Relaxed surfaces of SmMoRuSi2 (I-4m2)

Miller indices refer to the conventional cell with roughly a = 4.1 Å, c = 10.2 Å. A slab's termination, or an adsorbate's site, needn't be the most stable one. Unless it was free, the lattice is the bulk crystal's, which may come from another functional.

A (001) slab (4 Mo, 4 Ru, 8 Si and 4 Sm atoms), relaxed in PBEsol:
20
Lattice="5.7704 0 0 0 5.7704 0 0 0 25.8102" pbc="T T F"
Sm 0 0 8.191
Si 2.885 0 8.919
Si 0 2.885 8.919
Ru 4.246 1.524 10.345
Mo 1.584 1.584 10.294
Ru 1.524 4.246 10.345
Mo 4.186 4.186 10.294
Si 0 0 11.455
Si 2.885 2.885 11.873
Sm 2.885 0 12.905
Sm 0 2.885 12.905
Si 0 0 13.937
Si 2.885 2.885 14.356
Mo 4.47 1.301 15.516
Ru 1.361 1.361 15.465
Ru 4.409 4.409 15.465
Mo 1.301 4.47 15.516
Si 2.885 0 16.891
Si 0 2.885 16.891
Sm 2.885 2.885 17.62

A (001) slab (2 Mo, 2 Ru, 4 Si and 2 Sm atoms), relaxed in PBEsol with the first 5 atoms held:
10
Lattice="4.0803 0 0 0 4.0803 0 0 0 24.5702" pbc="T T F"
Ru 2.04 0 10.318
Mo 0 2.04 10.318
Si 0 0 11.665
Sm 2.04 2.04 12.905
Si 0 0 14.145
Sm 0 0 8.086
Si 2.04 2.04 8.903
Ru 0 2.04 15.404
Mo 2.04 0 15.512
Si 2.04 2.04 16.714

A (112) slab (5 Mo, 5 Ru, 10 Si and 5 Sm atoms), relaxed in PBEsol:
25
Lattice="5.7704 0 0 0 5.925 0 0 0 26.7476" pbc="T T F"
Si 0.067 3.183 7.859
Mo 1.689 1.437 8.325
Sm 2.97 4.326 8.417
Ru 4.313 1.447 8.563
Si 0.148 5.461 8.776
Si 2.741 2.066 10.397
Mo 4.324 0.188 10.656
Ru 1.367 0.136 10.842
Sm 5.726 3.132 10.925
Si 2.853 4.265 11.464
Si 5.661 0.611 12.734
Sm 2.808 1.71 13.374
Mo 1.369 4.673 13.374
Ru 4.247 4.673 13.374
Si 5.661 2.81 14.014
Si 2.853 5.081 15.284
Sm 5.726 0.288 15.822
Ru 1.367 3.284 15.906
Mo 4.324 3.232 16.092
Si 2.741 1.354 16.351
Si 0.148 3.884 17.972
Ru 4.313 1.973 18.184
Sm 2.97 5.02 18.33
Mo 1.689 1.983 18.423
Si 0.067 0.238 18.888

A (116) slab (7 Mo, 7 Ru, 14 Si and 7 Sm atoms), relaxed in PBEsol:
35
Lattice="5.7704 0 0 0 10.0846 0 0 0 25.1761" pbc="T T F"
Si 0.112 3.373 7.832
Mo 1.688 5.195 8.126
Sm 5.751 0.299 8.374
Ru 4.31 5.139 8.388
Si 0.049 7.01 8.483
Si 2.874 0.686 9.143
Mo 4.161 2.771 9.52
Sm 2.921 7.721 9.627
Ru 1.501 2.7 9.679
Si 2.796 4.692 10.201
Si 0.02 8.374 10.55
Mo 1.42 0.227 11.105
Ru 4.287 0.189 11.091
Sm 5.733 5.24 11.056
Si 5.667 2.174 11.446
Si 2.875 6.026 12.21
Sm 2.824 2.835 12.588
Ru 1.338 7.877 12.588
Mo 4.494 7.877 12.588
Si 2.875 9.729 12.966
Si 5.667 3.496 13.73
Sm 5.733 0.43 14.12
Mo 1.42 5.443 14.071
Ru 4.287 5.481 14.085
Si 0.02 7.38 14.626
Si 2.796 0.978 14.975
Ru 1.501 2.97 15.497
Sm 2.921 8.034 15.549
Mo 4.161 2.899 15.656
Si 2.874 4.984 16.033
Si 0.049 8.744 16.693
Ru 4.31 0.531 16.788
Sm 5.751 5.371 16.802
Mo 1.688 0.475 17.051
Si 0.112 2.297 17.344

A (103) slab (4 Mo, 4 Ru, 8 Si and 4 Sm atoms, net moment 1.4 μB), relaxed in PBEsol with the first 10 atoms held:
20
Lattice="4.0803 0 0 -2.0401 8.015 0 0 0 24.6808" pbc="T T F"
Mo 0 6.57 10.365
Si 0 4.142 10.653
Sm 2.04 1.784 11.023
Si 2.04 7.44 11.394
Ru 2.04 5.012 11.682
Mo 0 3.454 12.999
Si 0 1.026 13.287
Sm 0 6.683 13.658
Si 2.04 4.324 14.028
Ru 2.04 1.896 14.316
Mo 2.04 1.868 7.702
Si 0 7.547 8.148
Sm 2.041 5.015 8.584
Si 0 2.65 8.736
Ru 0 0.283 9.117
Mo 0 0.341 15.715
Si 2.04 5.849 16.005
Sm 0 3.669 16.227
Ru 0 7.025 16.55
Si 2.04 1.48 16.682
